Relaxed structures: Fm-3m CrN(100) on F-43m CdS(100)

2 cells of CrN(100) on 2 of CdS(100), with [011] along [001]; the film is strained by +1.7% and −1.8% in the plane and +0.1% along its normal. The learned potential PET-MAD placed the film on the substrate, for up to three pairs of terminations. DFT then relaxed up to 6 Å on each side of the interface, with the rest of the substrate held and the rest of the film rigid, and the same atoms of each slab alone.

The strained slab of Fm-3m CrN(100) alone (44 Cr and 44 N atoms), relaxed in r2SCAN+rVV10:
88
Lattice="4.1451 4.1451 0 -4.1451 4.1451 0 0 0 34.56" pbc="T T F"
N 0.009 4.132 6.946
N -2.064 6.205 6.946
N 2.081 6.205 6.946
N 0.009 8.277 6.946
Cr 0.027 2.041 7.001
Cr -2.045 4.114 7.001
Cr 2.1 4.114 7.001
Cr 0.027 6.186 7.001
N -0.078 2.146 8.974
Cr 2.017 2.124 8.996
N -2.15 4.219 8.974
Cr -0.056 4.197 8.996
N 1.995 4.219 8.974
Cr 4.089 4.197 8.996
N -0.078 6.291 8.974
Cr 2.017 6.269 8.996
Cr -0.137 2.206 11.075
N 1.933 2.208 11.076
Cr -2.21 4.279 11.075
N -0.14 4.281 11.076
Cr 1.935 4.279 11.075
N 4.006 4.281 11.076
Cr -0.137 6.351 11.075
N 1.933 6.353 11.076
N -0.212 2.281 13.132
Cr 1.86 2.281 13.132
N -2.285 4.354 13.132
Cr -0.212 4.354 13.132
N 1.86 4.354 13.132
Cr 3.933 4.354 13.132
N -0.212 6.426 13.132
Cr 1.86 6.426 13.132
Cr -0.288 2.356 15.206
N 1.785 2.356 15.206
Cr -2.36 4.429 15.206
N -0.287 4.429 15.206
Cr 1.785 4.429 15.206
N 3.858 4.429 15.206
Cr -0.287 6.501 15.206
N 1.785 6.501 15.206
N -0.363 2.431 17.28
Cr 1.71 2.431 17.28
N -2.435 4.504 17.28
Cr -0.363 4.504 17.28
N 1.71 4.504 17.28
Cr 3.783 4.504 17.28
N -0.363 6.577 17.28
Cr 1.71 6.577 17.28
Cr -0.438 2.506 19.354
N 1.635 2.506 19.354
Cr -2.51 4.579 19.354
N -0.438 4.579 19.354
Cr 1.635 4.579 19.354
N 3.707 4.579 19.354
Cr -0.438 6.652 19.354
N 1.635 6.652 19.354
N -0.513 2.582 21.428
Cr 1.56 2.582 21.428
N -2.585 4.654 21.428
Cr -0.513 4.654 21.428
N 1.56 4.654 21.428
Cr 3.632 4.654 21.428
N -0.513 6.727 21.428
Cr 1.56 6.727 21.428
Cr -0.588 2.656 23.502
N 1.485 2.657 23.502
Cr -2.66 4.729 23.502
N -0.588 4.729 23.502
Cr 1.485 4.729 23.502
N 3.557 4.729 23.502
Cr -0.588 6.802 23.502
N 1.485 6.802 23.502
N -0.663 2.732 25.576
Cr 1.41 2.732 25.576
N -2.735 4.804 25.576
Cr -0.663 4.804 25.576
N 1.41 4.804 25.576
Cr 3.482 4.804 25.576
N -0.663 6.877 25.576
Cr 1.41 6.877 25.576
Cr -0.738 2.807 27.65
N 1.335 2.807 27.65
Cr -2.81 4.879 27.65
N -0.738 4.879 27.65
Cr 1.335 4.879 27.65
N 3.407 4.879 27.65
Cr -0.738 6.952 27.65
N 1.335 6.952 27.65

The interface (16 Cd, 44 Cr, 44 N and 16 S atoms), relaxed in r2SCAN+rVV10:
120
Lattice="4.1451 4.1451 0 -4.1451 4.1451 0 0 0 60.48" pbc="T T F"
S 1.972 4.136 6.781
Cd 2.097 2.537 8.539
Cd 2.101 5.748 8.527
S 0.008 2.068 9.942
S 0.016 6.221 9.939
Cd -4.126 4.144 11.416
Cd -0.021 4.146 11.41
S -2.072 4.145 12.869
S 2.072 4.145 12.869
Cd -2.072 2.072 14.334
Cd 2.073 2.073 14.334
S 0 2.072 15.8
S 0 6.218 15.8
Cd 0 0 17.265
Cd 0 4.145 17.265
S -2.072 4.145 18.731
S 2.072 4.145 18.731
Cd -2.072 2.072 20.196
Cd 2.072 2.072 20.196
S 0 2.072 21.662
S 0 6.218 21.662
Cd 0 0 23.127
Cd 0 4.145 23.127
S -2.072 4.145 24.593
S 2.072 4.145 24.593
Cd -2.052 2.065 26.038
Cd 2.088 2.093 26.08
S -0.008 1.987 27.57
S 0.048 6.153 27.563
Cd -3.8 4.003 29.027
Cd -0.279 4.01 28.988
S -2.022 4.883 30.451
Cr -1.986 4.526 32.84
N 0.068 0.389 32.945
N -1.986 2.451 32.939
N 0.094 4.529 32.938
Cr 0.099 2.446 32.989
N 2.154 2.479 32.975
Cr 2.163 4.527 32.992
Cr 0.094 6.592 32.986
Cr 0.028 0.45 34.978
Cr -2.054 2.535 34.973
N 0.004 2.541 34.958
Cr 2.095 2.516 34.985
N -2.058 4.601 34.969
Cr 0.009 4.599 34.974
N 2.078 4.612 34.961
N 0.006 6.685 34.961
Cr -2.138 4.683 37.043
N -0.061 0.533 37.068
N -2.132 2.605 37.068
Cr -0.062 2.607 37.063
N 2.013 2.607 37.074
N -0.059 4.678 37.067
Cr 2.012 4.679 37.061
Cr -0.06 6.751 37.065
Cr -0.132 0.607 39.123
Cr -2.205 2.679 39.123
N -0.132 2.679 39.123
Cr 1.94 2.679 39.123
N -2.205 4.752 39.123
Cr -0.132 4.752 39.123
N 1.94 4.752 39.123
N -0.132 6.824 39.123
N -0.207 0.682 41.197
N -2.28 2.754 41.197
Cr -0.208 2.754 41.197
N 1.865 2.754 41.197
Cr -2.28 4.827 41.197
N -0.207 4.827 41.197
Cr 1.865 4.827 41.197
Cr -0.208 6.899 41.197
Cr -0.283 0.757 43.271
Cr -2.355 2.829 43.271
N -0.282 2.829 43.271
Cr 1.79 2.829 43.271
N -2.355 4.902 43.271
Cr -0.282 4.902 43.271
N 1.79 4.902 43.271
N -0.283 6.974 43.271
N -0.358 0.832 45.345
N -2.43 2.905 45.345
Cr -0.358 2.905 45.345
N 1.715 2.905 45.345
Cr -2.43 4.977 45.345
N -0.358 4.977 45.345
Cr 1.715 4.977 45.345
Cr -0.358 7.05 45.345
Cr -0.433 0.907 47.419
Cr -2.505 2.979 47.419
N -0.433 2.979 47.419
Cr 1.64 2.979 47.419
N -2.505 5.052 47.419
Cr -0.433 5.052 47.419
N 1.64 5.052 47.419
N -0.433 7.125 47.419
N -0.508 0.982 49.493
N -2.58 3.055 49.493
Cr -0.508 3.055 49.493
N 1.565 3.055 49.493
Cr -2.58 5.127 49.493
N -0.508 5.127 49.493
Cr 1.565 5.127 49.493
Cr -0.508 7.2 49.493
Cr -0.583 1.057 51.567
Cr -2.655 3.13 51.567
N -0.583 3.13 51.567
Cr 1.49 3.13 51.567
N -2.655 5.202 51.567
Cr -0.583 5.202 51.567
N 1.49 5.202 51.567
N -0.583 7.275 51.567
N -0.658 1.132 53.641
N -2.73 3.205 53.641
Cr -0.658 3.205 53.641
N 1.415 3.205 53.641
Cr -2.73 5.277 53.641
N -0.658 5.277 53.641
Cr 1.415 5.277 53.641
Cr -0.658 7.35 53.641
